Relaxed structures: amorphous Ni68Y26Ti6

A learned potential made each cell by melting and quenching, and DFT then relaxed it at 0 K.

A cell of the glass, with its volume free (68 Ni, 6 Ti and 26 Y atoms), relaxed in r2SCAN:
100
Lattice="11.5494 0 0 0 11.5494 0 0 0 11.5494" pbc="T T T"
Ni 3.566 10.547 0.028
Ni 1.777 8.731 0.062
Ni 5.828 9.559 0.161
Ni 10.742 9.905 0.186
Ni 2.06 1.016 0.391
Y 10.046 0.991 0.393
Ni 4.951 4.873 0.617
Ni 11.422 4.905 0.555
Ni 5.876 7.215 0.807
Ni 7.71 11.323 0.751
Ni 0.398 2.629 0.902
Y 8.335 8.192 0.917
Ni 9.29 5.543 1.363
Ni 2.304 6.085 1.449
Y 7.132 2.963 1.558
Y 4.316 1.083 1.742
Y 11.528 7.523 1.673
Ni 9.798 3.257 2.007
Y 3.855 8.401 2.215
Y 1.096 10.772 2.177
Ni 9.665 10.304 2.253
Ni 2.119 2.416 2.532
Ni 6.167 5.678 2.536
Ni 8.778 1.008 2.854
Ti 3.962 4.711 2.906
Y 6.822 10.597 2.98
Ni 11.321 1.66 3.084
Y 0.234 4.528 3.176
Ni 6.479 7.912 3.195
Ni 8.235 4.925 3.332
Ni 9.596 6.769 3.488
Ni 6.463 1.766 3.835
Ni 8.656 8.81 3.81
Ni 1.674 8.455 3.917
Ni 10.982 9.012 3.88
Ni 4.245 2.586 4.115
Ni 2.386 6.237 4.081
Ni 2.981 10.34 4.172
Ni 4.74 0.233 4.344
Ni 6.146 4.088 4.388
Ni 4.713 6.613 4.357
Ti 2.112 1.15 4.542
Ni 2.371 3.84 4.592
Ni 0.103 6.843 4.668
Y 8.893 2.864 4.752
Y 10.251 11.355 4.849
Ni 0.173 2.53 5.282
Ni 7.657 0.409 5.436
Y 7.275 6.583 5.42
Ni 9.785 5.4 5.485
Y 5.207 9.307 5.609
Ni 1.089 10.239 5.555
Ni 7.882 9.618 5.758
Ni 3.22 11.516 6.319
Y 5.437 1.723 6.47
Ni 2.731 2.45 6.459
Y 0.801 4.898 6.503
Y 10.102 8.239 6.506
Y 4.394 4.935 6.603
Y 2.267 7.945 6.563
Ni 7.458 4.039 6.743
Ni 10.092 3.267 7.134
Ni 6.871 10.929 7.427
Ni 9.349 10.92 7.398
Y 0.5 1.077 7.512
Ti 8.2 1.576 7.736
Ni 7.053 8.455 7.721
Ti 9.248 5.546 7.841
Ni 4.896 7.376 7.884
Ni 0.05 9.835 7.859
Ni 2.267 10.417 8.013
Ni 6.801 5.964 8.187
Ni 2.371 3.564 8.433
Ni 11.467 6.663 8.502
Ni 6.21 3.386 8.662
Ni 2.274 5.905 8.655
Ni 6.163 0.989 9.028
Ni 8.532 3.685 8.968
Y 4.731 9.902 9.048
Ni 8.721 7.521 9.142
Ni 1.665 8.346 9.18
Ni 9.866 1.764 9.325
Y 3.503 1.379 9.383
Ni 4.297 4.506 9.483
Ni 10.677 11.128 9.543
Y 11.436 4.047 9.573
Y 8.074 10.401 9.803
Ni 6.496 7.906 9.99
Ti 10.938 8.448 9.96
Ni 0.699 1.522 10.17
Ti 1.389 10.651 10.303
Ni 7.663 1.986 10.502
Y 3.85 7.007 10.568
Y 7.223 5.339 10.729
Ni 10.032 6.269 10.716
Ni 1.034 6.541 10.743
Ni 5.396 2.817 10.841
Ni 5.749 0.338 11.195
Ni 9.374 3.677 11.253
Y 2.572 3.861 11.516

A cell of the glass, with its volume free (68 Ni, 6 Ti and 26 Y atoms), relaxed in r2SCAN:
100
Lattice="11.558 0 0 0 11.558 0 0 0 11.558" pbc="T T T"
Ni 5.086 11.096 0.042
Y 4.884 2.619 0.128
Ni 8.687 5.398 0.066
Ni 10.159 7.342 0.085
Ni 7.905 7.919 0.076
Y 6.005 6.062 0.18
Ni 1.07 6.809 0.386
Ni 2.924 0.785 0.552
Ti 9.839 3.42 0.721
Y 1.674 3.823 0.658
Ni 3.365 6.968 1.03
Y 8.798 10.342 1.096
Ti 7.544 1.57 1.479
Ni 10.812 5.529 1.457
Y 5.532 9.138 1.722
Ni 7.189 3.995 1.796
Ni 5.055 0.605 2.086
Ni 10.038 1.494 2.166
Ni 1.058 1.644 2.227
Ni 11.379 10.923 2.339
Ni 3.356 2.218 2.477
Y 8.436 6.832 2.548
Ni 1.423 5.762 2.553
Y 0.182 8.201 2.649
Ni 11.449 3.734 2.837
Y 4.069 4.98 2.876
Y 2.648 10.888 2.985
Ni 3.141 7.789 3.131
Ni 6.855 11.213 3.189
Ni 5.655 7.063 3.378
Ni 6.697 5.051 3.823
Ni 1.897 3.398 3.944
Y 9.016 3.715 3.851
Ni 7.251 8.957 3.902
Ni 8.455 1.15 3.987
Ni 10.845 5.892 3.956
Y 5.845 2.368 4.168
Ni 0.554 10.287 4.606
Y 9.43 10.268 4.59
Y 11.502 1.406 4.683
Ni 4.854 11.341 4.671
Ni 3.123 1.453 4.777
Ni 9.438 7.647 4.989
Ni 2.071 8.637 4.979
Y 1.907 5.918 5.325
Ni 7.207 6.958 5.329
Y 4.807 8.635 5.275
Ni 3.767 3.697 5.366
Ni 11.469 4.006 5.375
Ni 5.128 5.63 5.543
Ni 6.997 0.036 5.59
Ni 7.381 4.676 6.113
Ni 9.19 0.714 6.306
Ti 9.705 5.672 6.303
Ni 7.419 9.301 6.32
Ni 9.503 3.154 6.435
Y 2.629 10.823 6.523
Ni 7.35 2.293 6.555
Ni 5.002 1.283 6.681
Ni 11.373 11.065 6.82
Y 11.425 8.416 6.894
Y 2.091 2.694 7.136
Ti 5.375 3.657 7.23
Ni 2.892 7.687 7.186
Ni 5.575 10.537 7.221
Ni 8.587 7.714 7.435
Ni 3.469 5.202 7.493
Ni 11.214 4.278 7.79
Ni 9.226 10.219 7.752
Y 5.971 6.79 7.853
Ti 7.423 0.421 8.06
Ni 1.082 6.189 8.059
Y 10.608 1.424 8.394
Ni 10.24 6.494 8.509
Ni 4.259 9.05 8.516
Ni 1.925 9.215 8.698
Ni 1.457 0.091 8.802
Y 8.529 4.074 8.867
Ni 6.219 2.28 9.067
Ni 3.844 3.406 9.234
Ni 11.296 10.171 9.194
Y 4.189 0.327 9.294
Ni 1.588 4.208 9.3
Ni 5.841 4.627 9.505
Ni 8.126 6.671 9.635
Ni 9.563 8.59 9.63
Y 6.895 9.459 9.658
Y 3.028 6.426 9.894
Ni 0.336 7.858 9.875
Ni 2.027 2.023 10.031
Ni 9.203 11.004 10.009
Ni 11.262 3.15 10.276
Ti 11.19 5.557 10.372
Ni 7.039 0.651 10.69
Ni 4.66 8.431 10.786
Ni 9.166 1.645 10.887
Ni 7.369 3.234 11.1
Y 2.306 9.53 11.31
Y 0.103 0.592 11.459
Ni 11.089 9.483 11.535

A cell of the glass, with its volume free (68 Ni, 6 Ti and 26 Y atoms), relaxed in r2SCAN:
100
Lattice="11.5285 0 0 0 11.5285 0 0 0 11.5285" pbc="T T T"
Ni 7.864 4.328 0.056
Ni 9.349 8.385 0.143
Ni 2.067 11.484 0.104
Ni 1.529 2.448 0.173
Y 1.162 5.323 0.259
Ni 4.918 7.732 0.357
Ni 3.882 1.481 0.795
Ti 9.313 6.096 0.82
Ni 2.47 7.759 0.909
Ni 5.282 3.607 1.048
Ni 3.832 5.686 1.061
Ni 11.443 7.63 1.17
Ni 6.107 0.009 1.335
Ni 9.863 3.945 1.485
Y 10.746 1.418 1.554
Ni 10.056 9.852 1.903
Y 3.703 10.144 1.898
Ti 3.098 3.396 1.95
Y 7.101 8.981 1.988
Ni 0.713 10.872 1.973
Y 6.427 5.785 2.191
Ni 1.949 1.283 2.286
Y 7.445 2.464 2.388
Ni 0.709 3.619 2.566
Ni 4.339 7.585 2.692
Ni 9.467 7.609 2.735
Ni 8.303 11.418 2.657
Ni 10.997 5.673 2.783
Y 2.243 5.931 3.339
Ni 4.983 3.717 3.536
Ni 8.68 5.307 3.537
Y 0.718 8.731 3.457
Ni 10.112 3.519 3.81
Ni 6.109 10.842 3.815
Ni 10.765 11.19 3.87
Y 4.155 1.192 3.982
Ni 1.791 11.12 4.01
Ni 9.308 1.45 4.275
Ni 7.657 7.25 4.367
Ni 5.643 8.565 4.471
Ni 3.845 10.036 4.51
Ni 7.124 3.783 4.803
Y 8.778 9.838 4.8
Y 0.647 1.87 4.852
Ni 2.867 3.718 4.889
Ni 0.407 4.598 4.879
Ni 3.276 7.85 4.881
Y 5.124 5.786 5.242
Y 10.245 6.702 5.422
Y 7.073 1.059 5.777
Ni 4.967 2.964 5.848
Ni 11.299 9.833 5.874
Ni 2.273 5.773 6.048
Ni 1.229 7.876 5.963
Ni 7.773 5.593 6.207
Ni 10.104 0.498 6.347
Ni 5.292 10.455 6.324
Y 2.218 10.849 6.601
Ni 2.832 2.055 6.687
Y 9.59 3.337 6.652
Ni 1.193 3.746 6.917
Y 6.916 8.331 6.891
Ni 6.686 3.685 7.319
Ni 9.658 8.77 7.45
Ni 4.921 1.138 7.559
Y 3.543 7.82 7.668
Ni 6.006 5.988 7.817
Ni 8.388 10.828 7.758
Ni 0.325 1.705 7.871
Ni 0.569 8.8 7.923
Y 3.797 4.241 7.992
Ni 7.297 1.455 8.348
Y 0.674 6.041 8.26
Ti 10.857 10.883 8.317
Ni 4.008 10.4 8.503
Ti 6.23 10.76 8.795
Ni 9.542 1.312 8.852
Y 8.606 6.26 8.996
Ni 8.015 3.529 9.268
Y 2.714 1.257 9.393
Ni 1.57 3.598 9.355
Ni 8.028 8.95 9.437
Ni 1.567 10.311 9.44
Ni 5.667 7.984 9.453
Ni 10.476 8.837 9.658
Y 10.629 3.473 10.131
Ni 3.229 6.53 10.227
Ni 1.235 7.948 10.217
Ni 11.503 0.611 10.342
Y 5.681 5.371 10.426
Ni 10.751 6.651 10.522
Ti 3.444 9.071 10.498
Y 5.975 1.969 10.556
Ni 3.46 3.769 10.915
Ni 4.511 11.203 10.907
Ni 6.221 9.667 11.024
Y 8.708 11.044 11.039
Ni 8.718 2.208 11.235
Ni 7.259 7.385 11.265
Ti 0.254 9.756 11.493

A cell of the glass, with its volume free (68 Ni, 6 Ti and 26 Y atoms), relaxed in r2SCAN:
100
Lattice="11.5546 0 0 0 11.5546 0 0 0 11.5546" pbc="T T T"
Y 8.645 4.239 0.206
Ni 1.217 6.158 0.188
Ni 2.353 8.554 0.208
Y 7.32 10.59 0.178
Y 1.707 11.382 0.164
Y 5.135 3.46 0.282
Ni 10.353 10.588 0.709
Y 0.974 3.029 1.015
Ni 3.571 1.449 1.422
Ni 10.794 5.702 1.362
Ni 6.663 5.891 1.395
Y 3.787 6.474 1.355
Ni 6.055 1.091 1.619
Ni 8.527 1.34 1.596
Y 9.081 8.134 1.614
Ni 0.499 7.747 1.689
Y 4.278 9.937 1.69
Ni 11.084 0.764 2.196
Ni 3.181 3.963 2.238
Ni 6.46 8.118 2.196
Ni 7.219 3.269 2.271
Ni 8.842 5.273 2.632
Ni 9.168 10.973 2.744
Ni 2.537 8.185 2.991
Ni 6.728 10.345 2.955
Ni 4.804 2.52 3.155
Ni 4.61 0.219 3.446
Ti 5.538 4.867 3.4
Y 1.049 5.559 3.429
Y 0.281 9.773 3.352
Ni 10.349 7.096 3.484
Y 10.003 2.934 3.625
Y 1.808 1.36 3.731
Ni 7.562 6.718 3.904
Y 7.205 1.199 4.211
Ni 3.565 6.101 4.233
Ni 7.551 4.319 4.415
Ni 3.292 3.704 4.541
Y 5.266 8.105 4.603
Ni 3.14 10.218 4.587
Ni 10.464 0.219 4.687
Y 8.545 9.46 4.885
Ni 9.513 5.504 4.972
Ni 5.708 10.62 5.21
Ni 2.419 8.041 5.33
Ni 5.569 3.218 5.353
Ni 11.354 4.381 5.843
Ni 5.88 5.591 5.754
Y 4.048 1.083 6.013
Ni 1.926 5.537 5.957
Ni 1.702 3.079 6.1
Y 11.247 7.389 6.129
Ni 8.889 0.633 6.397
Ti 7.936 6.68 6.408
Ni 3.847 6.676 6.696
Ti 3.92 4.246 6.804
Ni 10.339 10.303 6.8
Y 1.301 10.567 6.797
Y 7.879 3.439 6.888
Ni 6.686 0.24 7
Ni 6.918 9.392 7.056
Ni 9.81 5.266 7.349
Y 11.011 1.851 7.378
Y 4.271 9.503 7.527
Ni 5.91 7.227 7.557
Ni 1.924 7.745 7.637
Ni 9.033 8.325 7.839
Ni 2.548 2.177 8.112
Ni 5.707 4.936 8.219
Y 1.119 4.824 8.414
Ti 8.556 10.729 8.408
Ni 11.357 8.698 8.496
Ni 7.82 5.927 8.747
Ni 8.193 1.532 8.825
Y 5.454 1.882 8.832
Ni 1.262 0.475 9.179
Ni 9.805 3.663 9.182
Ni 3.781 3.953 9.214
Ni 6.087 10.788 9.239
Ni 3.491 11.513 9.172
Ti 6.896 8.362 9.365
Ni 10.922 10.769 9.374
Ni 2 9.516 9.45
Ni 7.298 3.704 9.557
Y 3.848 6.773 9.564
Y 10.152 6.58 9.776
Ni 1.213 7.289 9.82
Ni 0.737 2.619 9.858
Ni 9.259 9.153 10.319
Ni 4.334 9.602 10.447
Ni 2.991 1.99 10.536
Ni 6.169 5.665 10.514
Y 10.077 1.301 10.811
Ni 11.311 4.485 10.9
Ni 7.262 1.797 11.133
Ni 2.532 4.432 11.057
Ni 7.861 7.118 11.099
Ti 0.039 8.95 11.112
Ni 4.796 0.386 11.168
Ni 5.661 7.892 11.541

A cell of the glass, with its volume free (68 Ni, 6 Ti and 26 Y atoms), relaxed in r2SCAN:
100
Lattice="11.5753 0 0 0 11.5753 0 0 0 11.5753" pbc="T T T"
Ni 7.079 0.348 0.076
Ni 4.468 11.351 0.288
Ni 0.601 8.898 0.649
Ni 2.254 10.558 0.625
Ni 9.7 0.169 0.776
Ni 4.042 4.025 0.849
Y 8.826 2.77 0.884
Ni 10.629 6.905 0.998
Ni 7.651 7.935 0.96
Ni 2.956 8.338 1.119
Ni 6.361 10.063 1.465
Y 2.441 1.547 1.572
Ni 0.292 11.427 1.608
Ni 11.497 2.448 1.689
Ni 3.624 6.149 1.711
Ni 5.237 7.961 1.718
Ni 1.541 4.271 1.764
Y 6.299 5.338 2.048
Y 5.761 1.68 2.068
Ni 10.716 4.731 2.248
Ni 8.798 6.184 2.161
Y 10.151 9.329 2.343
Ni 8.021 11.465 2.319
Y 1.134 6.84 2.695
Ni 1.466 9.537 2.776
Ni 10.106 0.859 2.99
Y 4.07 10.352 2.994
Ni 8.395 4.065 3.414
Y 3.622 4.05 3.682
Y 7.26 8.365 3.665
Ni 1.421 2.622 3.929
Ti 10.542 3.016 3.898
Ni 6.561 10.898 4.025
Ni 3.519 1.35 4.168
Ti 8.052 1.463 4.31
Ni 6.363 3.262 4.364
Y 4.026 7.266 4.385
Ni 9.151 10.745 4.427
Ni 0.801 4.791 4.543
Y 0.664 11.557 4.549
Y 9.827 6.099 4.723
Ni 0.131 8.85 4.803
Ni 2.448 9.245 4.95
Ni 5.672 1.135 5.056
Ni 9.464 8.619 5.343
Ni 5.373 9.116 5.642
Ni 9.83 1.048 5.759
Ni 9.169 3.423 5.875
Ni 0.015 2.61 5.991
Y 6.599 5.264 6.01
Ni 2.263 1.873 6.126
Ni 4.561 3.012 6.192
Ti 2.302 4.132 6.449
Ni 7.479 7.7 6.404
Y 1.217 7.058 6.649
Ni 10.552 10.293 6.624
Y 7.554 10.356 6.626
Y 3.899 11.309 6.565
Ni 11.134 4.802 6.739
Ni 3.893 5.919 6.783
Ni 3.487 8.541 7.04
Ni 1.371 9.787 6.955
Y 7.024 2.122 7.331
Ni 5.509 7.526 7.602
Ni 8.928 4.977 7.665
Ni 9.234 0.483 7.859
Y 9.756 7.618 7.937
Ni 0.95 3.275 8.068
Y 0.627 0.537 8.176
Ni 3.259 1.954 8.325
Ni 5.323 9.763 8.36
Ni 7.26 6.351 8.517
Ni 2.134 5.268 8.62
Ni 3.527 7.037 8.89
Ni 0.158 9.305 8.854
Y 9.904 2.915 8.983
Y 4.732 4.231 8.968
Ni 11.227 5.156 9.072
Ni 7.409 8.682 9.064
Ni 9.537 10.128 9.07
Ni 7.252 11.229 9.192
Ni 7.384 4.203 9.345
Ti 4.961 0.47 9.546
Y 2.889 9.535 9.726
Ni 6.92 1.993 10.037
Ni 9.131 0.68 10.201
Ni 2.533 0.599 10.414
Y 1.818 3.344 10.571
Y 0.928 6.848 10.573
Y 5.56 7.218 10.656
Ni 5.873 9.9 10.702
Y 8.844 5.944 10.83
Ni 10.155 8.485 10.84
Ti 11.369 10.697 10.865
Ni 3.275 5.771 10.97
Ni 11.376 1.484 11.086
Ni 4.495 2.148 11.069
Ti 8.274 9.907 11.201
Ni 6.214 3.801 11.388
Ni 11.074 4.341 11.519

A cell of the glass, with its volume free (68 Ni, 6 Ti and 26 Y atoms), relaxed in r2SCAN:
100
Lattice="11.5703 0 0 0 11.5703 0 0 0 11.5703" pbc="T T T"
Ti 1.494 1.335 0.048
Ni 2.552 8.039 0.016
Ni 10.961 2.744 0.202
Ni 6.762 0.227 0.325
Ni 7.394 3.027 0.258
Ni 0.258 5.937 0.355
Y 5.046 9.341 0.525
Ni 5.588 4.632 0.669
Ni 2.574 10.535 0.869
Ti 8.15 9.743 1.064
Ni 3.417 2.581 1.241
Ti 0.481 8.416 1.198
Ni 9.622 7.568 1.309
Ni 4.489 0.39 1.541
Ni 4.32 6.957 1.519
Ni 10.349 10.364 1.463
Y 9.554 4.672 1.625
Ni 8.98 1.955 1.652
Ni 11.299 0.928 1.803
Y 6.983 6.773 1.957
Ni 2.048 6.455 2.075
Ti 6.307 1.855 2.161
Y 1.084 3.597 2.304
Ni 2.846 8.685 2.322
Ni 2.185 0.85 2.352
Ni 6.434 10.663 2.557
Ni 7.047 4.091 2.659
Ni 11.379 6.46 2.698
Ni 0.892 10.375 2.698
Y 4.285 4.653 2.96
Ni 10.482 8.827 3.142
Ni 5.437 8.579 3.312
Ni 7.988 8.841 3.365
Ni 4.053 1.919 3.517
Ni 10.384 2.552 3.528
Y 9.043 11.489 3.603
Ni 9.319 6.815 3.8
Ni 3.697 7.122 3.927
Y 3.647 10.612 3.893
Ni 8.02 2.393 3.984
Ti 0.45 0.827 4.211
Ni 1.665 5.375 4.243
Ni 6.13 0.848 4.253
Ni 10.857 4.88 4.378
Ni 8.468 4.697 4.506
Y 1.166 7.968 4.545
Ni 11.397 10.241 4.936
Ni 3.039 3.581 5.026
Ni 0.7 3.094 5.106
Ni 2.45 1.291 5.155
Y 6.685 6.822 5.223
Ni 9.527 8.796 5.223
Y 5.851 3.231 5.561
Y 6.636 10.191 5.591
Ni 4.5 0.619 6.038
Ni 3.986 8.363 6.009
Ni 7.697 1.115 6.071
Ti 3.395 5.861 6.063
Y 9.823 2.866 6.3
Ni 1.224 4.847 6.612
Y 10.282 6.334 6.623
Ni 0.571 1.245 6.798
Ni 7.843 4.85 6.794
Ni 8.313 8.515 7.067
Ni 11.308 8.73 7.052
Y 2.004 10.41 7.14
Y 9.956 10.992 7.115
Ni 1.744 7.194 7.193
Ni 5.379 5.55 7.339
Ni 5.966 8.311 7.363
Y 2.868 2.544 7.509
Ni 4.738 10.326 7.559
Ni 6.046 0.797 7.829
Ni 7.171 2.936 7.838
Ni 8.488 1.138 8.332
Ni 2.882 5.199 8.457
Ni 10.841 1.646 8.719
Y 7.551 6.606 8.799
Y 3.954 7.762 8.941
Ni 9.658 8.465 8.93
Ni 11.447 10.177 9.227
Ni 1.308 0.622 9.349
Y 7.215 10.127 9.252
Y 0.574 3.91 9.478
Y 5.43 3.994 9.537
Y 0.591 7.545 9.583
Y 8.978 3.654 9.75
Ni 6.898 1.507 9.938
Y 4.145 0.264 9.952
Ni 2.204 9.932 10.094
Ni 2.992 2.734 10.322
Ni 9.79 6.49 10.671
Y 9.636 0.475 10.905
Ni 5.652 6.745 11.032
Ni 7.861 7.942 11.125
Ni 10.104 9.081 11.05
Ni 7.623 5.414 11.274
Y 2.967 5.278 11.362
Ni 5.216 2.222 11.496
Ni 0.452 10.7 11.454
